Relaxed structures from a DFT study of these cases:
- solid Ti(C6H6NO)2(NMe2)2 (C6H6NO has SMILES Cc1cccc([O-])n1); molecular crystal, 2 formula units per primitive cell
- gaseous Ti(C6H6NO)2(NMe2)2 (C6H6NO has SMILES Cc1cccc([O-])n1); 2 formula units per primitive cell

They can include metastable forms, forms that only their symmetry keeps from distorting, and reference structures, such as a clean host or a free molecule. Many lattices were held, and may come from another functional.

The crystal (TiC16H24N4O2), relaxed in rev-vdW-DF2 with the lattice free:
{"group": "P-1", "cell": {"a": 8.97, "b": 9.211, "c": 12.315, "alpha": 82.18, "beta": 74.42, "gamma": 62.34}, "sites": [["C", "2i", 0.0536, 0.651, 0.2266], ["C", "2i", 0.0725, 0.8907, 0.3246], ["C", "2i", 0.0731, 0.6517, 0.5879], ["C", "2i", 0.082, 0.1224, 0.6534], ["C", "2i", 0.1455, 0.1165, 0.0141], ["C", "2i", 0.213, 0.6571, 0.2011], ["C", "2i", 0.2204, 0.7783, 0.2524], ["C", "2i", 0.2475, 0.0095, 0.5773], ["C", "2i", 0.2701, 0.4905, 0.9295], ["C", "2i", 0.3104, 0.0464, 0.9247], ["C", "2i", 0.3166, 0.6466, 0.7633], ["C", "2i", 0.3257, 0.4362, 0.477], ["C", "2i", 0.397, 0.0779, 0.2524], ["C", "2i", 0.4145, 0.1755, 0.1582], ["C", "2i", 0.4376, 0.8856, 0.9306], ["C", "2i", 0.4706, 0.0834, 0.7467], ["H", "2i", 0.0006, 0.6931, 0.6745], ["H", "2i", 0.0171, 0.3489, 0.4585], ["H", "2i", 0.0353, 0.1382, 0.9792], ["H", "2i", 0.0776, 0.9867, 0.3644], ["H", "2i", 0.1187, 0.7426, 0.5448], ["H", "2i", 0.1194, 0.2355, 0.0438], ["H", "2i", 0.1489, 0.0323, 0.0868], ["H", "2i", 0.1787, 0.6064, 0.9744], ["H", "2i", 0.2176, 0.7627, 0.8067], ["H", "2i", 0.2276, 0.3968, 0.9666], ["H", "2i", 0.228, 0.9326, 0.527], ["H", "2i", 0.2499, 0.4326, 0.4202], ["H", "2i", 0.286, 0.1222, 0.3243], ["H", "2i", 0.3086, 0.0798, 0.5201], ["H", "2i", 0.3116, 0.3003, 0.154], ["H", "2i", 0.3208, 0.6622, 0.6728], ["H", "2i", 0.3256, 0.568, 0.1443], ["H", "2i", 0.3413, 0.928, 0.6274], ["H", "2i", 0.3431, 0.7841, 0.2377], ["H", "2i", 0.3807, 0.5219, 0.4375], ["H", "2i", 0.3984, 0.4539, 0.9471], ["H", "2i", 0.4208, 0.8098, 0.0046], ["H", "2i", 0.4324, 0.3133, 0.4819], ["H", "2i", 0.4432, 0.6271, 0.7748], ["N", "2i", 0.0872, 0.2419, 0.7016], ["N", "2i", 0.2183, 0.4902, 0.5887], ["N", "2i", 0.2793, 0.51, 0.8092], ["N", "2i", 0.3314, 0.1434, 0.8353], ["O", "2i", 0.0215, 0.544, 0.1869], ["O", "2i", 0.4649, 0.1914, 0.6638], ["Ti", "2i", 0.2292, 0.3777, 0.73]]}

A free molecule (16 C, 24 H, 4 N, 2 O and 1 Ti atoms), relaxed in rev-vdW-DF2:
47
pbc="F F F"
H 0.547 3.246 -3.554
H 2.789 -2.957 -2.636
H -1.665 2.381 -4.342
H 4.63 -2.124 -1.161
H -2.954 0.765 -2.9
H 4.075 -0.667 0.82
H 2.282 3.302 -1.858
H 2.461 1.738 -1.008
H 1.671 3.092 -0.189
H -0.642 -3.003 -1.721
H 0.421 -3.067 -3.158
H -0.447 -1.563 -2.73
H -0.452 3.457 1.969
H 0.958 2.346 2.022
H 0.002 2.658 3.499
H -2.177 1.6 3.762
H -2.833 0.602 2.422
H -2.773 2.38 2.269
H -1.258 -3.606 1.204
H -2.122 -2.447 0.138
H -2.816 -2.902 1.721
H -1.876 -1.952 3.759
H -0.436 -0.886 3.644
H -0.272 -2.645 3.381
O -1.957 -0.053 -0.497
O 1.49 0.012 1.364
C -0.029 2.554 -2.939
C 2.566 -2.334 -1.769
C -1.269 2.064 -3.375
C 3.593 -1.862 -0.938
C 0.468 2.146 -1.7
C 1.244 -1.998 -1.476
C -1.992 1.175 -2.593
C 3.305 -1.061 0.157
N -0.908 1.386 2.077
N -1.177 -1.567 1.793
N -0.244 1.299 -0.934
N 0.964 -1.237 -0.402
C 1.794 2.601 -1.167
C 0.086 -2.438 -2.323
C -0.059 2.513 2.401
C -2.234 1.493 2.659
C -1.872 -2.681 1.182
C -0.929 -1.767 3.21
C -1.434 0.801 -1.356
C 1.951 -0.756 0.396
Ti -0.472 -0.041 0.876

A free molecule (16 C, 24 H, 4 N, 2 O and 1 Ti atoms), relaxed in rev-vdW-DF2:
47
pbc="F F F"
H 3.243 -0.067 3.603
H 2.758 -3.31 -2.222
H 4.177 1.956 2.464
H 1.144 -4.95 -1.24
H 2.928 2.983 0.53
H -0.925 -4.11 -0.069
H 1.495 -1.741 3.781
H 0.774 -2.157 2.198
H -0.128 -1.14 3.328
H 1.996 0.089 -2.898
H 3.389 -1.007 -2.657
H 2.868 0.108 -1.36
H -2.222 1.069 3.148
H -2.245 -0.505 2.283
H -3.702 0.529 2.307
H -3.794 2.502 0.879
H -2.351 2.951 -0.088
H -2.351 3.184 1.683
H -0.844 0.656 -3.854
H 0.149 1.685 -2.765
H -1.364 2.321 -3.472
H -3.507 1.607 -2.559
H -3.536 0.362 -1.266
H -3.133 -0.098 -2.944
O 0.573 1.91 -0.329
O -1.417 -1.435 0.135
C 2.711 0.397 2.772
C 1.853 -2.965 -1.722
C 3.229 1.53 2.128
C 0.944 -3.878 -1.168
C 1.497 -0.139 2.338
C 1.589 -1.598 -1.628
C 2.553 2.11 1.063
C -0.201 -3.433 -0.522
N -2.146 1.176 1.029
N -1.608 0.937 -1.892
N 0.833 0.438 1.319
N 0.467 -1.169 -1.02
C 0.883 -1.361 2.952
C 2.517 -0.551 -2.17
C -2.594 0.536 2.248
C -2.685 2.514 0.864
C -0.879 1.418 -3.047
C -3.011 0.691 -2.174
C 1.336 1.52 0.674
C -0.408 -2.042 -0.461
Ti -0.849 0.478 -0.195
